Relaxed structures from a DFT study of Sr on Sn's site in Zn2SnO4 (P4122)

They can include metastable forms and reference structures, such as a clean host or a free molecule. Learned potentials proposed many of the starting structures, and made any amorphous part.

A periodic cell (O64Sn15SrZn32, charge -2), relaxed in r2SCAN:
112
Lattice="6.133 6.133 -8.6148 6.133 -6.133 -8.6148 -6.133 6.133 -8.6148" pbc="T T T"
Zn 4.769 6.143 -23.705
O 6.048 4.556 -23.606
O 4.548 3.224 -21.634
O 4.561 6.084 -21.594
O 7.699 3.206 -21.456
Zn 6.126 4.765 -21.537
O 2.937 4.565 -19.466
O 6.197 4.586 -19.456
O 6.174 1.572 -19.362
Sn 7.549 3.069 -19.386
O 9.039 1.586 -19.31
O 2.941 7.707 -19.299
Zn 4.591 4.545 -18.283
O 1.356 3.023 -17.363
O 7.732 0.077 -17.299
O 7.734 2.951 -17.325
O 1.559 6.193 -17.287
O 1.57 9.014 -17.321
O 10.665 0.078 -17.166
Sr 3.066 1.258 -17.235
Zn 0.024 1.383 -17.246
Zn 6.109 1.383 -17.219
Sn 9.198 1.462 -17.234
O 4.571 6.191 -17.179
Sn 3.067 7.55 -17.231
O 4.775 3.023 -17.102
Zn 1.538 4.547 -16.183
Zn 1.502 10.668 -16.17
Zn 7.676 4.569 -16.14
O 9.36 1.586 -15.157
O 3.191 7.707 -15.165
Zn 4.796 0.026 -15.062
O -0.042 1.573 -15.104
O 6.136 1.587 -15.088
Sn -1.417 3.07 -15.078
Sn 4.715 3.062 -15.075
Zn -1.392 6.136 -15.08
Zn 4.752 6.127 -15.082
O -0.078 7.708 -15.131
Sn -1.463 9.207 -15.078
O 6.094 -1.603 -14.964
O 9.318 -1.567 -14.998
O -0.066 4.587 -15.009
O 3.192 4.564 -15.001
O 6.086 4.59 -14.99
O 3.328 1.568 -14.881
Zn 1.606 1.572 -13.992
Zn 7.729 1.571 -13.985
Zn 1.549 7.696 -14.003
O 4.512 -2.935 -13.026
O -1.567 3.206 -13.009
O 4.587 3.257 -12.983
O -1.561 6.073 -12.993
O 4.547 6.097 -12.994
O 7.677 -2.874 -12.868
Sn 3.06 -1.431 -12.935
Zn 6.139 -1.372 -12.92
Sn 9.191 -1.426 -12.92
O 1.561 -0.06 -12.858
O 4.578 -0.085 -12.938
O 7.717 -0.036 -12.857
Sn -3.06 4.702 -12.917
Sn 3.074 4.704 -12.933
Zn 0.006 4.765 -12.926
Zn 6.125 4.759 -12.93
O 1.572 6.083 -12.871
O 1.584 3.223 -12.832
O 7.752 3.198 -12.826
Zn 4.6 1.58 -11.889
Zn -1.606 7.705 -11.86
Zn 4.537 7.705 -11.866
Zn -1.549 1.564 -11.846
O -3.33 7.702 -10.972
O 2.922 -1.578 -10.858
O 6.178 -1.544 -10.861
O 6.17 4.53 -10.887
O 0.086 4.555 -10.859
O 2.946 4.567 -10.854
O 6.13 -4.548 -10.764
Sn 7.548 -3.073 -10.775
Zn 1.391 0.002 -10.77
Zn 7.511 -0.007 -10.769
Sn 1.463 3.072 -10.774
Sn 7.581 3.077 -10.766
O -3.167 4.541 -10.848
Zn 1.363 6.144 -10.76
O 0.078 1.574 -10.718
O 2.949 1.581 -10.69
O 6.203 1.571 -10.721
Zn 4.587 -1.565 -9.71
Zn -1.502 4.535 -9.682
Zn 4.615 4.613 -9.687
O -4.895 5.959 -8.781
O 1.572 0.065 -8.667
O 1.578 2.937 -8.705
O 4.56 0.065 -8.568
Zn 0 1.375 -8.613
Sn 3.066 1.447 -8.618
Zn 6.13 1.377 -8.621
O 4.531 -3.183 -8.524
O -1.57 2.881 -8.532
O 4.553 2.938 -8.531
O -1.238 5.959 -8.456
Zn 1.516 4.612 -7.549
O -0.071 1.571 -6.514
O 3.184 1.583 -6.546
Sn -1.45 3.076 -6.471
O 3.209 -1.578 -6.378
O -2.966 4.542 -6.388
Zn 1.532 1.582 -5.347
O 1.553 -0.086 -4.3
Zn 1.337 0.026 -2.176

A periodic cell (O64Sn15SrZn32), relaxed in r2SCAN:
112
Lattice="6.133 6.133 -8.6148 6.133 -6.133 -8.6148 -6.133 6.133 -8.6148" pbc="T T T"
Zn 4.816 6.153 -23.727
O 4.572 3.224 -21.655
Sn 3.088 4.714 -21.561
O 4.599 6.08 -21.635
Zn 6.149 4.744 -21.547
O 7.7 3.178 -21.421
Zn 4.58 7.676 -20.476
O 2.944 4.551 -19.491
O 6.195 4.577 -19.456
Sn 7.542 3.063 -19.368
O 6.125 1.573 -19.255
O 9.03 1.562 -19.29
O 2.943 7.684 -19.312
Zn 4.606 4.593 -18.3
O 1.18 3.17 -17.448
O 7.628 0.108 -17.254
O 7.754 2.962 -17.303
O 1.553 6.19 -17.316
O 1.572 8.979 -17.335
O 10.753 0.115 -17.21
Sn 9.185 1.429 -17.225
Sr 2.997 1.769 -17.173
O 4.575 6.178 -17.154
Sn 3.068 7.522 -17.235
Zn 6.206 1.605 -17.143
O 4.885 3.119 -17.019
Zn 1.512 4.625 -16.156
Zn 1.597 10.487 -16.046
O 0.022 1.581 -15.221
O 9.371 1.562 -15.167
O 3.189 7.684 -15.157
O 5.974 -1.503 -15.101
O 6.069 1.508 -15.119
Sn -1.408 3.066 -15.096
Zn 4.754 6.12 -15.065
Zn -1.374 6.154 -15.078
O -0.055 7.719 -15.136
Sn -1.443 9.211 -15.1
O -0.046 10.699 -15.053
O 9.345 -1.55 -15.029
Zn 4.592 0.026 -15.024
Sn 4.762 3.091 -14.961
O 3.182 4.538 -14.976
O -0.071 4.588 -14.998
O 3.178 -1.658 -14.88
O 6.117 4.609 -14.922
O 3.334 1.603 -14.836
Zn 7.713 1.556 -14.013
Zn 1.554 7.679 -13.989
Zn 1.592 1.558 -13.94
O 4.571 -2.955 -12.982
Zn 6.148 -1.318 -13.006
O -1.566 3.175 -13.044
O -1.577 6.054 -12.996
O 4.533 6.094 -12.965
O 7.676 -2.859 -12.946
O 4.561 -0.079 -12.917
O 7.732 -0.041 -12.891
O 7.691 3.183 -12.869
O 4.602 3.287 -12.897
Sn 3.046 4.713 -12.905
Zn -0.02 4.753 -12.91
Sn 3.084 -1.467 -12.848
O 1.572 -0.085 -12.846
O 1.559 3.227 -12.804
Zn 6.122 4.831 -12.837
O 1.539 6.08 -12.835
Zn -1.601 7.69 -11.88
Zn 4.562 1.568 -11.849
Zn 4.553 7.688 -11.834
O -3.169 4.465 -10.972
Sn 7.514 -3.04 -10.881
O 6.15 -1.526 -10.939
O -3.315 7.748 -10.939
O 2.915 -1.591 -10.809
Zn 1.364 0.012 -10.767
Zn 7.503 -0.008 -10.791
Sn 7.581 3.049 -10.796
O 0.048 4.566 -10.797
O 2.922 4.583 -10.821
Zn -4.564 6.159 -10.806
O 0.055 1.584 -10.714
O 2.919 1.584 -10.681
O 6.191 1.574 -10.735
Sn 1.442 3.078 -10.746
O 6.299 4.639 -10.741
Zn 1.328 6.15 -10.744
Zn -1.592 4.36 -9.798
Zn 4.609 -1.522 -9.714
Zn 4.613 4.595 -9.707
Zn 6.01 -4.509 -8.737
O 1.563 0.077 -8.669
O 1.577 2.941 -8.685
O -3.815 5.664 -8.696
O 4.573 0.079 -8.568
Zn -0.004 1.376 -8.605
Sn 3.068 1.446 -8.618
Zn 6.133 1.387 -8.633
O -2.304 5.694 -8.558
O 4.48 -3.162 -8.544
O -1.572 2.846 -8.514
O 4.554 2.946 -8.548
Zn 1.532 -1.526 -7.528
Zn 1.522 4.589 -7.528
O 3.211 1.584 -6.556
O -0.062 1.568 -6.504
O 3.216 -1.589 -6.424
Sn -1.45 3.045 -6.438
Zn 1.566 1.563 -5.391
Sn 3.051 -1.467 -4.387
O 1.58 -0.071 -4.304
O 0.072 1.507 -2.123

A periodic cell (O64Sn15SrZn32, charge +2), relaxed in r2SCAN:
112
Lattice="6.133 6.133 -8.6148 6.133 -6.133 -8.6148 -6.133 6.133 -8.6148" pbc="T T T"
Zn 4.687 6.116 -23.679
O 6.029 4.553 -23.608
O 4.513 3.216 -21.627
O 4.562 6.086 -21.6
O 7.719 3.187 -21.475
Zn 6.103 4.755 -21.495
O 2.954 4.57 -19.5
O 6.176 1.533 -19.363
Sn 7.55 3.036 -19.399
O 6.187 4.538 -19.445
O 9.057 1.561 -19.279
O 2.942 7.756 -19.317
Zn 4.588 4.458 -18.271
O 1.807 3.347 -17.394
O 7.68 0.054 -17.303
Sr 2.908 0.668 -17.272
Zn 6.073 1.37 -17.263
O 7.666 2.92 -17.329
O 1.543 6.247 -17.323
Sn 3.107 7.52 -17.272
O 1.626 9.048 -17.307
O 10.686 0.076 -17.163
Sn 9.119 1.451 -17.193
O 4.546 2.781 -17.203
O 4.567 6.127 -17.19
O 1.274 2.321 -16.563
Zn 7.685 4.559 -16.149
Zn 1.553 4.834 -16.007
Zn 1.508 10.022 -15.687
Sn 4.624 2.997 -15.171
O 3.168 7.718 -15.183
O 6.102 1.57 -15.138
O 9.304 1.582 -15.145
O 6.026 4.499 -15.103
Zn -1.387 6.136 -15.088
Zn 4.766 6.089 -15.095
O -0.031 7.745 -15.143
Sn -1.486 9.18 -15.065
O 6.09 -1.604 -14.951
O 9.328 -1.548 -15.019
Zn 4.851 -0.001 -15.031
O 3.307 1.402 -14.979
O -0.161 1.473 -14.967
Sn -1.443 3.053 -15.039
O 3.205 4.55 -14.984
O -0.076 4.569 -15
Zn 1.576 1.526 -13.991
Zn 7.668 1.591 -13.969
Zn 1.553 7.632 -13.952
Zn 6.15 4.636 -13.06
O 4.544 -2.953 -13.014
O 4.615 -0.105 -12.959
O -1.578 3.218 -12.977
O 4.607 3.201 -13.044
O 4.618 6.044 -12.973
O -1.541 6.087 -12.997
O 7.681 -2.892 -12.92
Sn 3.08 -1.444 -12.901
Zn 6.144 -1.427 -12.899
Sn 9.186 -1.394 -12.941
O 1.567 -0.103 -12.858
O 7.683 -0.038 -12.86
O 1.623 3.182 -12.86
Sn -3.027 4.719 -12.915
Zn 0.027 4.742 -12.93
Sn 3.117 4.667 -12.909
O 1.609 6.038 -12.861
O 7.729 3.248 -12.806
Zn 4.605 1.571 -11.886
Zn -1.602 7.697 -11.851
Zn 4.496 7.671 -11.894
Zn -1.534 1.562 -11.846
Sn 7.643 -3.047 -10.863
O 0.121 4.524 -10.888
O -3.372 7.623 -10.903
O 2.933 -1.616 -10.848
O 6.215 -1.578 -10.829
Zn 1.384 -0.034 -10.764
Zn 7.5 0.048 -10.797
Sn 1.482 3.023 -10.798
O 2.968 4.532 -10.846
O -3.175 4.649 -10.798
Zn 1.395 6.105 -10.772
O 6.167 -4.488 -10.717
O 0.084 1.544 -10.725
O 2.967 1.548 -10.707
O 6.212 1.645 -10.731
Sn 7.605 3.138 -10.74
O 6.28 4.691 -10.717
Zn 4.572 -1.542 -9.701
Zn -1.41 4.43 -9.718
Zn 4.588 4.559 -9.686
Zn 5.853 -4.655 -8.8
O 1.586 0.038 -8.679
Zn 6.114 1.408 -8.657
O 1.593 2.915 -8.718
O 4.588 0.059 -8.563
Zn 0.012 1.324 -8.636
Sn 3.075 1.417 -8.642
O 4.51 -3.188 -8.508
O -1.543 2.852 -8.533
O 4.562 2.928 -8.526
O -1.183 5.867 -8.438
Zn 1.514 4.564 -7.575
O 3.204 1.562 -6.568
O -0.076 1.533 -6.541
Sn -1.427 3.033 -6.467
O 3.213 -1.598 -6.377
O -2.941 4.52 -6.383
Zn 1.549 1.584 -5.466
O 1.541 -0.112 -4.461
Zn 1.247 0.134 -2.558

A periodic cell (O64Sn15SrZn32, charge -1, atomic moments summing to 0.9 μB), relaxed in r2SCAN:
112
Lattice="6.133 6.133 -8.6148 6.133 -6.133 -8.6148 -6.133 6.133 -8.6148" pbc="T T T"
Zn 4.766 6.147 -23.704
O 6.047 4.561 -23.611
O 4.544 3.225 -21.637
O 4.564 6.086 -21.598
O 7.698 3.205 -21.459
Zn 6.127 4.766 -21.536
O 2.938 4.556 -19.469
O 6.197 4.585 -19.456
O 6.165 1.568 -19.352
Sn 7.547 3.07 -19.39
O 9.038 1.588 -19.313
O 2.947 7.709 -19.302
Zn 4.595 4.549 -18.286
O 1.364 3.011 -17.369
O 7.73 0.084 -17.298
O 7.731 2.951 -17.325
O 1.559 6.193 -17.294
O 1.575 9.025 -17.322
O 10.671 0.085 -17.174
Sr 3.075 1.267 -17.237
Zn 6.137 1.408 -17.211
Sn 9.2 1.468 -17.236
O 4.575 6.191 -17.177
Sn 3.068 7.545 -17.235
O 4.776 3.013 -17.104
Zn 1.535 4.549 -16.188
Zn 1.493 10.663 -16.168
Zn 7.686 4.577 -16.144
O 9.362 1.587 -15.159
O 3.189 7.71 -15.169
O -0.03 1.569 -15.121
O 6.134 1.59 -15.09
Sn -1.413 3.068 -15.081
Sn 4.721 3.072 -15.076
Zn -1.386 6.137 -15.085
Zn 4.754 6.136 -15.085
O -0.076 7.712 -15.136
Sn -1.465 9.206 -15.081
O 3.169 -1.575 -15.014
O 6.076 -1.573 -14.978
O 9.318 -1.562 -14.999
Zn 4.793 0.035 -15.037
O -0.062 4.583 -15.012
O 3.193 4.556 -15.004
O 6.093 4.597 -14.99
O 3.341 1.555 -14.886
Zn 1.605 1.572 -13.988
Zn 7.731 1.572 -13.985
Zn 1.546 7.696 -14.007
O 4.517 -2.926 -13.033
O 4.585 -0.085 -12.951
O -1.562 3.204 -13.011
O 4.599 3.26 -12.98
O -1.561 6.075 -12.995
O 4.555 6.094 -12.999
O 7.664 -2.871 -12.878
Sn 3.054 -1.434 -12.936
Zn 6.142 -1.387 -12.916
Sn 9.193 -1.422 -12.921
O 1.564 -0.058 -12.862
O 7.712 -0.038 -12.86
Sn -3.051 4.7 -12.919
Sn 3.073 4.712 -12.936
Zn 6.125 4.742 -12.943
Zn 0.008 4.766 -12.93
O 1.571 6.086 -12.873
O 1.59 3.222 -12.834
O 7.752 3.205 -12.824
Zn 4.601 1.58 -11.881
Zn -1.603 7.708 -11.872
Zn 4.535 7.705 -11.876
Zn -1.541 1.563 -11.847
O -3.34 7.69 -10.976
O 2.924 -1.578 -10.863
O 6.172 -1.535 -10.869
O 0.09 4.559 -10.858
O 2.948 4.569 -10.858
O 6.19 4.556 -10.882
O 6.132 -4.543 -10.771
Sn 7.545 -3.061 -10.782
Zn 1.391 0.003 -10.77
Zn 7.515 0.003 -10.772
Sn 1.467 3.071 -10.772
Sn 7.595 3.074 -10.766
O -3.166 4.558 -10.841
Zn 1.369 6.147 -10.767
O 0.08 1.576 -10.718
O 2.953 1.582 -10.694
O 6.205 1.583 -10.724
Zn 4.581 -1.558 -9.71
Zn -1.49 4.526 -9.688
Zn 4.605 4.612 -9.691
O -4.912 5.964 -8.803
O 1.574 0.068 -8.669
O 1.579 2.942 -8.704
Zn 6.135 -4.725 -8.645
O 4.561 0.068 -8.571
Zn 0.004 1.378 -8.616
Zn 6.13 1.381 -8.624
Sn 3.067 1.451 -8.62
O 4.539 -3.185 -8.532
O -1.572 2.891 -8.533
O 4.556 2.944 -8.537
O -1.215 5.961 -8.44
Zn 1.529 4.611 -7.553
O -0.07 1.585 -6.517
O 3.185 1.582 -6.548
Sn -1.459 3.076 -6.474
O 3.212 -1.578 -6.378
Zn 1.536 1.58 -5.363
O 1.548 -0.086 -4.294
Zn 1.337 0.033 -2.208

A periodic cell (O64Sn15SrZn32, charge +1, atomic moments summing to 0.9 μB), relaxed in r2SCAN:
112
Lattice="6.133 6.133 -8.6148 6.133 -6.133 -8.6148 -6.133 6.133 -8.6148" pbc="T T T"
Zn 4.694 6.116 -23.682
O 4.521 3.207 -21.63
O 4.557 6.074 -21.587
O 7.721 3.195 -21.479
Zn 6.103 4.762 -21.498
O 2.952 4.567 -19.5
Sn 7.547 3.038 -19.401
O 6.187 4.54 -19.44
O 9.055 1.559 -19.282
O 2.942 7.751 -19.319
Zn 4.582 4.456 -18.267
O 1.798 3.364 -17.407
Zn 6.054 1.353 -17.276
O 7.672 2.918 -17.335
O 1.546 6.252 -17.316
Sn 3.11 7.53 -17.273
O 1.622 9.049 -17.309
O 10.682 0.071 -17.175
Sr 2.908 0.725 -17.238
Sn 9.113 1.444 -17.19
O 4.551 2.804 -17.192
O 4.565 6.133 -17.193
O 1.223 2.344 -16.563
Zn 7.685 4.548 -16.156
Zn 1.561 4.832 -16.005
Zn 1.514 10.029 -15.689
Sn 4.632 2.996 -15.164
O 3.169 7.724 -15.184
O 6.114 1.576 -15.134
O 9.308 1.578 -15.144
O 6.033 4.504 -15.099
Zn -1.389 6.128 -15.092
Zn 4.768 6.087 -15.096
O -0.034 7.741 -15.142
Sn -1.496 9.177 -15.067
O 9.327 -1.56 -15.017
Zn 4.874 0.002 -15.033
O 3.301 1.437 -14.955
Sn -1.435 3.048 -15.038
O -0.075 4.574 -15.003
O 3.212 4.564 -14.981
O -0.105 10.678 -14.999
O -0.159 1.477 -14.945
Zn 1.583 1.536 -13.983
Zn 7.672 1.587 -13.969
Zn 1.558 7.639 -13.953
Zn 6.152 4.643 -13.058
O 4.537 -2.958 -13.017
O -1.577 3.216 -12.978
O 4.616 3.214 -13.032
O 4.616 6.047 -12.97
O -1.547 6.084 -12.999
O 7.699 -2.908 -12.912
Sn 3.088 -1.435 -12.901
Zn 6.141 -1.416 -12.906
Sn 9.188 -1.406 -12.946
O 1.565 -0.104 -12.853
O 4.609 -0.101 -12.939
O 7.689 -0.041 -12.858
Sn -3.027 4.707 -12.926
Zn 0.027 4.748 -12.929
Sn 3.117 4.667 -12.91
O 1.612 6.042 -12.865
O 1.621 3.192 -12.849
O 7.729 3.244 -12.806
Zn -1.535 1.556 -11.851
Zn 4.606 1.571 -11.891
Zn 4.492 7.676 -11.895
Zn -1.605 7.693 -11.847
Sn 7.634 -3.047 -10.868
O 0.118 4.523 -10.887
O -3.371 7.627 -10.898
O 2.93 -1.616 -10.847
O 6.214 -1.582 -10.823
Zn 1.38 -0.035 -10.763
Zn 7.495 0.036 -10.794
Sn 1.477 3.023 -10.793
O 2.971 4.527 -10.849
O -3.179 4.64 -10.813
Zn 1.39 6.103 -10.768
O 0.049 7.663 -10.763
O 6.167 -4.498 -10.735
O 0.081 1.542 -10.726
O 2.967 1.548 -10.707
O 6.212 1.641 -10.729
Sn 7.604 3.131 -10.743
O 6.279 4.687 -10.721
Zn 4.575 -1.552 -9.706
Zn -1.422 4.448 -9.717
Zn 4.586 4.559 -9.69
Zn 5.843 -4.667 -8.817
O 1.588 0.037 -8.677
Zn 6.113 1.406 -8.655
O 1.594 2.906 -8.72
O 1.561 6.169 -8.691
O 4.585 0.056 -8.569
Zn 0.012 1.327 -8.635
Sn 3.076 1.421 -8.642
O 4.504 -3.194 -8.509
O -1.542 2.852 -8.535
O 4.565 2.925 -8.527
O -1.21 5.874 -8.451
Zn 1.513 4.559 -7.57
O 3.204 1.55 -6.569
O -0.078 1.525 -6.541
Sn -1.417 3.04 -6.471
O 3.215 -1.602 -6.384
O -2.942 4.518 -6.38
O -0.023 4.504 -6.338
Zn 1.547 1.587 -5.465
O 1.547 -0.111 -4.458
Zn 1.264 0.126 -2.545

A periodic cell (O64Sn15SrZn32, charge +3, atomic moments summing to 0.9 μB), relaxed in r2SCAN:
112
Lattice="6.133 6.133 -8.6148 6.133 -6.133 -8.6148 -6.133 6.133 -8.6148" pbc="T T T"
Zn 4.695 6.12 -23.686
O 6.023 4.552 -23.605
O 4.507 3.206 -21.615
O 4.568 6.091 -21.609
O 7.712 3.174 -21.471
Zn 6.102 4.758 -21.497
O 2.949 4.557 -19.501
Sn 7.555 3.046 -19.397
O 6.184 4.533 -19.447
O 6.16 1.519 -19.312
O 9.043 1.561 -19.285
O 2.937 7.743 -19.322
Zn 4.593 4.455 -18.28
O 1.731 3.376 -17.375
O 7.66 0.072 -17.305
Sr 2.893 0.574 -17.256
Zn 6.078 1.395 -17.25
O 7.678 2.931 -17.329
O 1.533 6.237 -17.333
Sn 3.103 7.5 -17.277
O 1.627 9.031 -17.308
O 10.671 0.067 -17.172
Sn 9.126 1.459 -17.197
O 4.583 2.76 -17.211
O 4.567 6.108 -17.187
O 1.314 2.292 -16.613
Zn 7.691 4.569 -16.143
Zn 1.553 4.878 -15.972
Zn 1.488 9.985 -15.679
O 6.12 1.561 -15.17
Sn 4.621 2.997 -15.166
O 3.162 7.705 -15.189
O 9.323 1.585 -15.148
O 6.031 4.487 -15.101
Zn -1.396 6.143 -15.079
Zn 4.781 6.079 -15.095
O -0.031 7.745 -15.144
Sn -1.493 9.177 -15.065
O 6.066 -1.584 -14.991
O 9.323 -1.552 -15.025
Zn 4.842 0.001 -15.006
O 3.322 1.398 -15.006
O -0.125 1.5 -15.023
Sn -1.444 3.066 -15.038
O 3.205 4.544 -14.98
O -0.073 4.58 -14.99
Zn 1.603 1.527 -13.983
Zn 7.694 1.596 -13.977
Zn 1.546 7.626 -13.952
Zn 6.155 4.624 -13.061
O 4.548 -2.95 -13.025
Sn 9.192 -1.386 -12.951
O 4.622 -0.108 -12.984
O -1.567 3.212 -12.975
O 4.614 3.188 -13.041
O 4.623 6.045 -12.978
O -1.539 6.1 -12.982
O 7.669 -2.886 -12.933
Sn 3.072 -1.45 -12.906
Zn 6.145 -1.439 -12.896
O 1.568 -0.1 -12.861
O 7.678 -0.036 -12.875
O 1.631 3.182 -12.86
Sn -3.018 4.718 -12.91
Zn 0.022 4.74 -12.923
Sn 3.125 4.668 -12.907
O 7.733 3.244 -12.807
O 1.606 6.041 -12.847
Zn 4.602 1.561 -11.879
Zn 4.485 7.673 -11.9
Zn -1.534 1.555 -11.845
Zn -1.629 7.697 -11.826
Sn 7.628 -3.052 -10.868
O 2.937 -1.607 -10.854
O 0.125 4.527 -10.879
O 6.209 -1.57 -10.848
Zn 1.385 -0.038 -10.766
Zn 7.496 0.05 -10.813
Sn 1.479 3.017 -10.798
O 2.959 4.54 -10.841
O -3.156 4.637 -10.785
Zn 1.41 6.099 -10.775
O -3.388 7.616 -10.845
O 6.15 -4.483 -10.724
O 0.082 1.538 -10.722
O 2.964 1.543 -10.706
O 6.21 1.641 -10.731
Sn 7.605 3.134 -10.737
O 6.282 4.685 -10.714
Zn 4.576 -1.537 -9.704
Zn -1.407 4.374 -9.735
Zn 4.591 4.554 -9.687
Zn 5.84 -4.668 -8.805
O 1.582 0.04 -8.679
Zn 6.106 1.404 -8.658
O 1.59 2.916 -8.716
O 4.587 0.055 -8.559
Zn 0.009 1.319 -8.636
Sn 3.076 1.417 -8.637
O 4.52 -3.182 -8.513
O -1.546 2.829 -8.536
O 4.565 2.925 -8.53
O -1.178 5.827 -8.402
Zn 1.532 4.568 -7.587
O 3.204 1.557 -6.565
O -0.077 1.538 -6.541
Sn -1.448 3.02 -6.474
O 3.215 -1.589 -6.372
O -2.956 4.513 -6.392
Zn 1.552 1.578 -5.471
O 1.545 -0.113 -4.455
Zn 1.219 0.141 -2.562
